Relaxed structures: CsCuF6

In CsCuF6, every Cs atom was replaced by K or Rb. Each began in the structure of CsCuF6, and the atoms and the lattice relaxed within its symmetry.

CsCuF6 (R-3), relaxed in PBEsol (our DFT code) (doubtful: two programs disagree under PBEsol):
{"group": "R-3", "cell": {"a": 7.679, "c": 7.798}, "sites": [["Cs", "3a", 0, 0, 0], ["Cu", "3b", 0, 0, 0.5], ["F", "18f", 0.0588, 0.2096, 0.6321]]}

CsCuF6 (R-3), relaxed in MS1 (VASP):
{"group": "R-3", "cell": {"a": 7.769, "c": 7.95}, "sites": [["Cs", "3a", 0, 0, 0], ["Cu", "3b", 0, 0, 0.5], ["F", "18f", 0.051, 0.2069, 0.6307]]}

CsCuF6 (R-3), relaxed in B1WC (VASP):
{"group": "R-3", "cell": {"a": 7.798, "c": 7.807}, "sites": [["Cs", "3a", 0, 0, 0], ["Cu", "3b", 0, 0, 0.5], ["F", "18f", 0.0698, 0.208, 0.6313]]}

KCuF6 (R-3), relaxed in PBEsol (our DFT code) (doubtful: two programs disagree under PBEsol):
{"group": "R-3", "cell": {"a": 7.393, "c": 7.034}, "sites": [["Cu", "3b", 0, 0, 0.5], ["F", "18f", 0.0615, 0.2168, 0.6481], ["K", "3a", 0, 0, 0]]}

KCuF6 (R-3), relaxed in r2SCAN (our DFT code) (doubtful: two programs disagree under PBEsol):
{"group": "R-3", "cell": {"a": 7.281, "c": 7.008}, "sites": [["Cu", "3b", 0, 0, 0.5], ["F", "18f", 0.0603, 0.2188, 0.6476], ["K", "3a", 0, 0, 0]]}

KCuF6 (R-3), relaxed in MS1 (VASP):
{"group": "R-3", "cell": {"a": 7.433, "c": 7.151}, "sites": [["Cu", "3b", 0, 0, 0.5], ["F", "18f", 0.0639, 0.2179, 0.647], ["K", "3a", 0, 0, 0]]}

KCuF6 (R-3), relaxed in B1WC (VASP):
{"group": "R-3", "cell": {"a": 7.457, "c": 7.036}, "sites": [["Cu", "3b", 0, 0, 0.5], ["F", "18f", 0.0651, 0.2145, 0.6471], ["K", "3a", 0, 0, 0]]}

KCuF6 (R-3), relaxed in LDA (SIESTA):
{"group": "R-3", "cell": {"a": 6.893, "c": 6.675}, "sites": [["Cu", "3b", 0, 0, 0.5], ["F", "18f", 0.0511, 0.2289, 0.6572], ["K", "3a", 0, 0, 0]]}

RbCuF6 (R-3), relaxed in PBEsol (our DFT code) (doubtful: two programs disagree under PBEsol):
{"group": "R-3", "cell": {"a": 7.522, "c": 7.378}, "sites": [["Cu", "3b", 0, 0, 0.5], ["F", "18f", 0.0582, 0.213, 0.6403], ["Rb", "3a", 0, 0, 0]]}

RbCuF6 (R-3), relaxed in r2SCAN (our DFT code) (doubtful: two programs disagree under PBEsol):
{"group": "R-3", "cell": {"a": 7.425, "c": 7.358}, "sites": [["Cu", "3b", 0, 0, 0.5], ["F", "18f", 0.0535, 0.2136, 0.6397], ["Rb", "3a", 0, 0, 0]]}

RbCuF6 (R-3), relaxed in MS1 (VASP):
{"group": "R-3", "cell": {"a": 7.576, "c": 7.477}, "sites": [["Cu", "3b", 0, 0, 0.5], ["F", "18f", 0.058, 0.2132, 0.6396], ["Rb", "3a", 0, 0, 0]]}

RbCuF6 (R-3), relaxed in B1WC (VASP):
{"group": "R-3", "cell": {"a": 7.583, "c": 7.372}, "sites": [["Cu", "3b", 0, 0, 0.5], ["F", "18f", 0.0611, 0.2108, 0.6396], ["Rb", "3a", 0, 0, 0]]}

RbCuF6 (R-3), relaxed in LDA (SIESTA):
{"group": "R-3", "cell": {"a": 7.021, "c": 6.975}, "sites": [["Cu", "3b", 0, 0, 0.5], ["F", "18f", 0.0448, 0.2237, 0.6485], ["Rb", "3a", 0, 0, 0]]}

RbCuF6 (R-3), held on the lattice of CsCuF6, relaxed in HSE06 (our DFT code) (doubtful: two programs disagree under PBEsol):
{"group": "R-3", "cell": {"a": 7.906, "c": 7.966}, "sites": [["Cu", "3b", 0, 0, 0.5], ["F", "18f", 0.0789, 0.2057, 0.6289], ["Rb", "3a", 0, 0, 0]]}

RbCuF6 (R-3), held on the lattice of CsCuF6, relaxed in PBEsol (our DFT code) (doubtful: two programs disagree under PBEsol):
{"group": "R-3", "cell": {"a": 7.679, "c": 7.798}, "sites": [["Cu", "3b", 0, 0, 0.5], ["F", "18f", 0.0637, 0.2102, 0.6332], ["Rb", "3a", 0, 0, 0]]}

RbCuF6 (R-3), held on the lattice of CsCuF6, relaxed in r2SCAN (our DFT code) (doubtful: two programs disagree under PBEsol):
{"group": "R-3", "cell": {"a": 7.626, "c": 7.808}, "sites": [["Cu", "3b", 0, 0, 0.5], ["F", "18f", 0.0593, 0.21, 0.6321], ["Rb", "3a", 0, 0, 0]]}

RbCuF6 (R-3), held on the lattice of CsCuF6, relaxed in MS1 (VASP):
{"group": "R-3", "cell": {"a": 7.766, "c": 7.951}, "sites": [["Cu", "3b", 0, 0, 0.5], ["F", "18f", 0.0663, 0.2104, 0.6318], ["Rb", "3a", 0, 0, 0]]}

RbCuF6 (R-3), held on the lattice of CsCuF6, relaxed in B1WC (VASP):
{"group": "R-3", "cell": {"a": 7.803, "c": 7.801}, "sites": [["Cu", "3b", 0, 0, 0.5], ["F", "18f", 0.0891, 0.21, 0.6323], ["Rb", "3a", 0, 0, 0]]}

RbCuF6 (R-3), held on the lattice of CsCuF6, relaxed in LDA (SIESTA):
{"group": "R-3", "cell": {"a": 7.116, "c": 7.296}, "sites": [["Cu", "3b", 0, 0, 0.5], ["F", "18f", 0.0444, 0.8239, 0.643], ["Rb", "3a", 0, 0, 0]]}
